Relaxed surfaces of Cu2GeTeSe2 (Imm2)

Miller indices refer to the conventional cell with roughly a = 4.1 Å, b = 12.1 Å, c = 5.8 Å. A slab's termination, or an adsorbate's site, needn't be the most stable one. Unless it was free, the lattice is the bulk crystal's, which may come from another functional.

A (010) slab with GeSe2Te beyond the crystal's formula (6 Cu, 4 Ge, 8 Se and 4 Te atoms), relaxed in r2SCAN:
22
Lattice="7.0265 0 0 2.3164 6.6337 0 0 0 24.431" pbc="T T F"
Se 4.856 1.107 7.382
Se 2.698 4.237 7.48
Cu 8.98 6.385 7.723
Te 5.821 4.127 8.971
Ge 3.84 0.136 9.222
Te 1.276 0.916 9.273
Ge 1.403 3.599 9.298
Cu 4.719 3.355 11.184
Se 4.796 0.912 11.298
Cu 2.322 6.63 11.338
Se 2.444 4.219 11.39
Se 5.957 4.219 13.041
Se 1.283 0.912 13.133
Cu 5.835 6.63 13.093
Cu 1.206 3.355 13.247
Ge 4.916 3.599 15.133
Ge 0.327 0.136 15.209
Te 4.79 0.916 15.158
Te 2.307 4.127 15.46
Cu 5.467 6.385 16.708
Se 1.343 1.107 17.049
Se 6.211 4.237 16.951

A (010) slab (4 Cu, 2 Ge, 4 Se and 2 Te atoms), relaxed in r2SCAN:
12
Lattice="4.0679 0 0 0 5.7292 0 0 0 24.431" pbc="T T F"
Se 2.034 4.404 7.136
Cu 0 5.43 7.633
Ge 2.034 3.298 9.219
Te 0 1.589 9.258
Cu 0 0.067 11.338
Se 2.034 4.514 11.281
Se 0 1.649 13.15
Cu 2.034 2.931 13.093
Ge 0 0.433 15.212
Te 2.034 4.453 15.173
Cu 2.034 2.565 16.798
Se 0 1.539 17.295

A (010) slab with GeTe beyond the crystal's formula (4 Cu, 3 Ge, 4 Se and 3 Te atoms), relaxed in r2SCAN:
14
Lattice="4.0679 0 0 0 5.7292 0 0 0 26.1996" pbc="T T F"
Ge 0 0.364 6.962
Te 2.034 4.321 7.136
Se 0 1.552 9.155
Cu 2.034 2.801 9.228
Cu 0 0.025 10.994
Se 2.034 4.463 11.003
Te 0 1.528 13.1
Ge 2.034 3.27 13.1
Cu 0 0.025 15.206
Se 2.034 4.463 15.197
Se 0 1.552 17.045
Cu 2.034 2.801 16.971
Te 2.034 4.321 19.064
Ge 0 0.364 19.238

A (010) slab with Ge2Se2Te2 beyond the crystal's formula (8 Cu, 6 Ge, 10 Se and 6 Te atoms), relaxed in r2SCAN:
30
Lattice="7.0265 0 0 2.3164 6.6337 0 0 0 30.2988" pbc="T T F"
Se 1.545 1.097 7.611
Ge 4.982 3.537 8.961
Te 4.662 0.828 9.089
Te 2.319 4.129 9.089
Ge 0.259 0.184 9.244
Cu 8.153 3.324 11.226
Se 5.899 4.188 11.2
Cu 5.827 6.602 11.226
Se 1.288 0.915 11.325
Cu 4.659 3.308 13.032
Se 4.787 0.905 13.061
Se 2.432 4.221 13.061
Cu 9.321 6.618 13.065
Ge 3.798 0.203 15.149
Te 1.21 0.859 15.149
Ge 1.444 3.519 15.149
Te 5.874 4.171 15.149
Se 4.787 0.905 17.238
Se 2.432 4.221 17.238
Cu 9.321 6.618 17.234
Cu 4.659 3.308 17.267
Se 1.288 0.915 18.974
Cu 8.153 3.324 19.072
Se 5.899 4.188 19.098
Cu 5.827 6.602 19.072
Ge 0.259 0.184 21.055
Te 4.662 0.828 21.21
Te 2.319 4.129 21.21
Ge 4.982 3.537 21.337
Se 1.545 1.097 22.688

A (010) slab with Ge2Se2 beyond the crystal's formula (4 Cu, 4 Ge, 6 Se and 2 Te atoms), relaxed in r2SCAN:
16
Lattice="4.0679 0 0 0 5.7292 0 0 0 32.1695" pbc="T T F"
Ge 1.306 5.588 8.487
Se 3.477 1.378 8.948
Cu 0.234 0.101 10.806
Se 2.199 4.548 11.136
Te 0.009 1.602 13.036
Ge 2.026 3.32 13.156
Cu 0.006 0.125 15.142
Se 2.041 4.549 15.191
Se 4.061 1.684 16.978
Cu 2.028 2.99 17.027
Ge 0.008 0.455 19.014
Te 2.025 4.467 19.133
Se 3.903 1.684 21.034
Cu 1.8 2.966 21.363
Se 2.624 4.243 23.222
Ge 0.728 2.724 23.682

A (101) slab with H added as an adsorbate (6 Cu, 3 Ge, 1 H, 6 Se and 3 Te atoms), relaxed in RPBE with the first 12 atoms held:
19
Lattice="7.093 0 0 -3.4415 6.2021 0 0 0 22.0001" pbc="T T F"
Ge 3.526 5.989 5.551
Cu 3.711 2.05 6.55
Cu -0.008 4.24 6.55
Te 1.166 1.98 6.76
Se 4.741 4.155 6.823
Se 1.333 6.162 6.823
Cu 4.644 0.082 9.281
Cu -2.182 4.101 9.281
Ge 1.085 1.844 9.486
Se 5.849 2.021 10.219
Te 2.425 4.119 10.168
Se -1.071 6.094 10.219
Cu -1.041 2.086 12.691
Cu -1.187 5.979 12.7
Ge 2.224 4.135 12.882
Se 3.54 1.964 13.319
Se -0.036 4.061 13.687
Te 3.578 6.155 13.852
H 3.549 2.098 14.802

A (101) slab with H added as an adsorbate (6 Cu, 3 Ge, 1 H, 6 Se and 3 Te atoms), relaxed in RPBE with the first 12 atoms held:
19
Lattice="7.093 0 0 -3.4415 6.2021 0 0 0 22.0001" pbc="T T F"
Ge 3.526 5.989 5.551
Cu 3.711 2.05 6.55
Cu -0.008 4.24 6.55
Te 1.166 1.98 6.76
Se 4.741 4.155 6.823
Se 1.333 6.162 6.823
Cu 4.644 0.082 9.281
Cu -2.182 4.101 9.281
Ge 1.085 1.844 9.486
Se 5.849 2.021 10.219
Te 2.425 4.119 10.168
Se -1.071 6.094 10.219
Cu 5.579 1.501 12.549
Cu 2.493 0.076 12.68
Ge 2.553 3.999 12.89
H -0.361 3.143 13.107
Se 3.571 1.986 13.738
Se 0.258 4.356 13.786
Te -3.341 6.133 13.783

A (101) slab with H added as an adsorbate (6 Cu, 3 Ge, 1 H, 6 Se and 3 Te atoms), relaxed in RPBE with the first 12 atoms held:
19
Lattice="7.093 0 0 -3.4415 6.2021 0 0 0 22.0001" pbc="T T F"
Ge 3.526 5.989 5.551
Cu 3.711 2.05 6.55
Cu -0.008 4.24 6.55
Te 1.166 1.98 6.76
Se 4.741 4.155 6.823
Se 1.333 6.162 6.823
Cu 4.644 0.082 9.281
Cu -2.182 4.101 9.281
Ge 1.085 1.844 9.486
Se 5.849 2.021 10.219
Te 2.425 4.119 10.168
Se -1.071 6.094 10.219
Cu 5.778 2.212 12.713
Cu -0.869 6.125 12.713
Ge 2.254 3.828 12.87
Te 3.62 6.149 13.445
Se 3.549 1.96 13.659
Se -0.008 4.054 13.659
H 3.506 5.956 15.115

A (101) slab (10 Cu, 5 Ge, 10 Se and 5 Te atoms), relaxed in r2SCAN+rVV10 with the first 6 atoms held:
30
Lattice="6.8921 0 0 -3.346 6.0254 0 0 0 28.3694" pbc="T T F"
Cu 5.696 2.088 13.73
Cu -0.94 5.993 13.73
Ge 2.233 3.794 13.933
Se 3.49 1.899 14.64
Se -0.034 3.973 14.64
Te 3.539 6.013 14.586
Ge 3.443 5.85 6.745
Cu 3.638 2.038 7.855
Cu 0.016 4.17 7.855
Se 4.691 0.005 8.05
Te 1.154 1.961 7.968
Se -2.273 4.103 8.05
Cu 4.549 0.106 10.433
Cu -2.116 4.029 10.433
Ge 1.056 1.794 10.594
Te 2.366 4.021 11.291
Se 5.691 2.008 11.351
Se -1.007 5.95 11.351
Cu 3.582 1.922 17.035
Cu -0.059 4.064 17.035
Ge 3.407 5.79 17.241
Te 1.158 1.968 17.868
Se 4.643 3.863 17.935
Se 1.123 5.935 17.935
Cu 4.68 3.907 20.366
Cu 1.143 5.988 20.366
Ge 1.067 1.813 20.543
Se 5.666 1.887 21.18
Se -1.101 5.869 21.18
Te 2.313 3.93 21.374

A (011) slab (12 Cu, 6 Ge, 12 Se and 6 Te atoms), relaxed in r2SCAN+rVV10 with the first 16 atoms held:
36
Lattice="6.8921 0 0 -2.3759 7.7366 0 0 0 29.6799" pbc="T T F"
Cu 5.674 1.743 12.27
Cu 4.486 5.611 12.27
Te 1.195 2.484 12.7
Te 0.007 6.352 12.7
Ge 2.501 0.768 14.252
Ge 1.313 4.636 14.252
Se 4.769 1.464 14.468
Se 3.581 5.333 14.468
Cu 4.742 3.573 15.602
Cu 3.554 7.441 15.602
Se 1.244 0.382 16.238
Se 0.056 4.25 16.238
Cu 1.14 2.467 17.41
Cu -0.048 6.335 17.41
Te 3.553 3.208 17.84
Te 2.365 7.076 17.84
Te 5.93 1.848 7.423
Te 4.532 5.588 7.539
Cu 3.743 1.181 8.159
Ge -2.337 7.698 9.036
Ge -0.989 3.985 9.09
Se 1.269 4.623 9.15
Se 2.212 0.688 9.693
Cu 1.221 6.587 10.446
Cu 2.373 3.001 10.465
Se 4.623 3.527 11.069
Se 3.37 7.394 11.08
Ge 4.838 1.495 19.408
Ge 3.627 5.338 19.409
Se -0.987 6.046 19.636
Se 0.212 2.177 19.651
Cu 1.686 0.489 20.368
Cu 0.474 4.4 20.367
Se 3.604 1.33 21.433
Se 2.525 4.795 21.442
Cu 1.6 6.847 21.393

A (010) slab (6 Cu, 3 Ge, 6 Se and 3 Te atoms), relaxed in r2SCAN+rVV10:
18
Lattice="4.0466 0 0 0 5.7013 0 0 0 30.319" pbc="T T F"
Se 2.023 4.354 7.113
Cu 0 5.385 7.626
Te 0 1.56 9.249
Ge 2.023 3.267 9.201
Cu 0 0.042 11.312
Se 2.023 4.472 11.266
Se 0 1.613 13.119
Cu 2.023 2.891 13.063
Ge 0 0.388 15.16
Te 2.023 4.368 15.16
Se 0 1.613 17.2
Cu 2.023 2.891 17.256
Cu 0 0.042 19.007
Se 2.023 4.472 19.053
Te 0 1.56 21.07
Ge 2.023 3.267 21.118
Cu 0 5.385 22.693
Se 2.023 4.354 23.206

A (152) slab (14 Cu, 7 Ge, 14 Se and 7 Te atoms), relaxed in r2SCAN+rVV10 with the first 15 atoms held:
42
Lattice="8.9583 0 0 -3.6696 9.1945 0 0 0 25.3597" pbc="T T F"
Ge 5.179 8.936 10.63
Cu 0.923 3.92 11.057
Se -0.071 6.097 11.111
Cu 1.627 7.749 11.458
Se 4.362 0.756 11.575
Te 5.283 4.729 12.121
Ge 6.106 2.209 12.294
Cu -1.819 6.388 12.721
Se -2.813 8.565 12.775
Cu 2.554 1.022 13.121
Se 1.62 3.223 13.239
Te 2.541 7.196 13.785
Ge 3.364 4.677 13.957
Se 7.073 1.838 14.438
Cu 4.398 8.855 14.384
Se 5.001 1.333 7.241
Te 0.966 6.609 7.243
Ge 2.993 4.74 7.496
Se 6.232 4.92 8.2
Cu 2.099 8.701 8.384
Cu 6.374 2.534 8.59
Te -1.908 8.936 8.764
Ge -1.014 6.432 8.947
Cu 3.819 1.327 9.285
Se 2.603 3.476 9.479
Cu 4.344 5.157 9.683
Se 3.431 7.474 9.909
Te 8.023 2.262 10.449
Cu -0.069 3.327 14.933
Se -0.993 5.633 14.892
Te 3.397 0.557 15.538
Ge 0.613 7.264 15.639
Cu 5.922 5.978 15.953
Se 4.367 4.179 16.09
Cu 5.489 1.854 16.235
Se 5.281 8.171 16.506
Cu 3.687 6.29 16.957
Te 0.306 2.696 17.369
Cu 3.135 8.716 17.472
Ge 1.698 0.36 17.749
Se 1.597 6.946 17.776
Se 6.9 1.737 18.11

A (112) slab (10 Cu, 5 Ge, 10 Se and 5 Te atoms), relaxed in r2SCAN+rVV10 with the first 10 atoms held:
30
Lattice="6.8921 0 0 -2.1581 8.6945 0 0 0 25.0182" pbc="T T F"
Cu -0.94 8.049 10.919
Se 2.302 1.486 11.028
Te 3.539 8.392 11.704
Ge 2.233 6.091 11.941
Cu 5.696 4.435 12.401
Se -0.034 6.525 12.527
Cu 2.406 2.474 13.205
Se 3.49 4.606 13.314
Te -0.007 2.817 13.991
Ge 5.579 0.517 14.228
Te 1.183 2.179 7.116
Ge 4.584 8.575 7.086
Se 4.51 0.515 7.756
Cu 1.193 7.407 8.546
Se -1.116 7.152 8.723
Cu 4.81 5.149 9.326
Te 2.306 5.294 9.41
Ge 1.043 2.91 9.552
Cu 4.452 1.183 10.017
Se 5.688 3.263 10.309
Se 3.263 0.875 14.754
Cu -0.049 7.413 14.78
Cu 3.426 5.347 15.612
Se 4.552 7.585 15.553
Cu 1.28 0.462 16.462
Ge -0.108 3.731 16.509
Te 1.125 5.984 16.544
Cu 3.081 2.278 16.625
Se 4.539 3.998 17.211
Se 1.105 2.233 17.922

A (130) slab (20 Cu, 10 Ge, 20 Se and 10 Te atoms), relaxed in r2SCAN+rVV10:
60
Lattice="5.7013 0 0 0 16.9853 0 0 0 28.4111" pbc="T T F"
Ge 5.167 0.959 7.668
Cu 3.466 2.618 8.179
Se 3.924 9.361 8.432
Te 4.397 15.45 8.368
Se 4.662 4.555 8.46
Te 1.881 7.519 8.527
Se 1.628 1.281 8.637
Se 1.42 12.401 8.562
Cu 5.501 10.909 9.4
Cu 5.679 2.723 9.728
Ge 3.225 5.764 9.937
Cu 3.001 11.019 9.89
Ge 0.354 14.054 9.873
Cu 5.638 8.484 9.97
Cu 2.989 16.799 10.021
Se 4.44 1.303 11.289
Te 1.515 4.205 11.286
Se 1.52 9.75 11.395
Te 4.305 12.642 11.383
Se 1.562 15.449 11.394
Se 4.476 7.045 11.499
Cu 0.002 16.766 12.626
Ge 3.202 2.736 12.741
Cu 2.885 8.305 12.766
Ge 0.328 11.216 12.848
Cu 0.077 5.591 12.871
Cu 2.798 14.075 12.895
Te 1.473 1.249 14.127
Se 4.407 15.376 14.093
Se 4.45 4.136 14.218
Se 1.599 6.88 14.193
Te 4.323 9.768 14.284
Se 1.556 12.626 14.318
Cu 2.927 5.426 15.54
Cu 5.648 13.927 15.516
Cu 0.035 2.712 15.645
Ge 3.179 16.786 15.563
Ge 0.351 8.281 15.67
Cu 2.852 11.236 15.785
Se 1.626 3.971 16.912
Se 4.371 1.267 17.016
Se 4.412 12.553 17.017
Te 1.454 15.36 17.029
Te 4.366 6.812 17.125
Se 1.59 9.714 17.122
Cu 2.787 2.533 18.441
Cu 0.139 11.203 18.39
Ge 0.375 5.253 18.475
Ge 3.205 13.948 18.538
Cu 0.15 16.983 18.521
Cu 2.828 8.294 18.683
Cu 2.65 0.108 19.011
Se 4.478 9.736 19.774
Se 4.271 15.601 19.849
Te 4.732 3.497 19.884
Se 1.073 1.656 19.979
Se 1.812 6.462 19.951
Te 1.547 12.552 20.043
Cu 0.616 8.398 20.232
Ge 2.316 10.058 20.743

A (031) slab (10 Cu, 5 Ge, 10 Se and 5 Te atoms), relaxed in r2SCAN+rVV10 with the first 9 atoms held:
30
Lattice="4.0466 0 0 2.0233 10.4123 0 0 0 28.2519" pbc="T T F"
Ge 4.047 0.284 11.365
Te 2.023 3.553 13.635
Se 4.047 7.136 13.635
Se 4.047 0.121 13.741
Cu 2.023 8.212 14.327
Cu 2.023 1.145 14.507
Ge 4.047 4.967 14.617
Se 2.023 1.407 16.887
Te 2.023 8.236 16.888
Te 4.046 4.651 7.091
Se 2.022 1.22 7.243
Se 2.024 8.236 7.171
Cu 4.047 9.369 7.796
Cu 4.045 2.144 8.005
Ge 2.023 6.051 8.073
Se 4.046 2.475 10.39
Te 4.047 9.287 10.385
Se 2.023 5.862 10.472
Cu 2.023 3.547 11.075
Cu 4.047 6.882 11.245
Se 4.047 4.796 17.012
Cu 4.047 2.483 17.633
Cu 2.024 5.825 17.818
Ge 4.047 9.648 17.855
Te 4.046 2.658 20.207
Se 2.023 5.951 20.202
Cu 4.046 7.07 20.303
Se 4.047 9.423 20.254
Cu 4.047 0.193 20.399
Ge 2.023 3.87 21.588

A (100) slab (12 Cu, 6 Ge, 12 Se and 6 Te atoms), relaxed in r2SCAN+rVV10:
36
Lattice="5.7013 0 0 0 11.8796 0 0 0 24.3765" pbc="T T F"
Se 1.579 2.007 6.893
Te 1.512 5.94 6.931
Se 1.579 9.873 6.893
Cu 0.418 3.815 7.81
Cu 0.418 8.064 7.81
Ge 0.976 0 7.924
Ge 3.079 5.94 8.952
Cu 2.548 1.969 9.073
Cu 2.548 9.91 9.073
Te 4.38 0 9.221
Se 4.221 3.818 9.168
Se 4.221 8.061 9.168
Te 1.38 5.94 11.01
Cu 5.641 3.819 11.095
Cu 5.641 8.061 11.095
Se 1.512 2.003 11.233
Se 1.512 9.877 11.233
Ge 0.209 0 11.355
Ge 3.059 5.94 13.022
Se 4.363 3.937 13.143
Se 4.363 7.942 13.143
Cu 2.79 2.121 13.282
Cu 2.79 9.759 13.282
Te 4.231 0 13.367
Se 1.371 2.121 15.209
Te 1.529 5.94 15.155
Se 1.371 9.758 15.209
Cu 5.399 3.97 15.304
Cu 5.399 7.909 15.304
Ge 0.228 0 15.425
Ge 3.827 5.94 16.453
Cu 3.269 2.125 16.566
Cu 3.269 9.755 16.566
Te 4.363 0 17.446
Se 4.429 3.933 17.484
Se 4.429 7.946 17.484
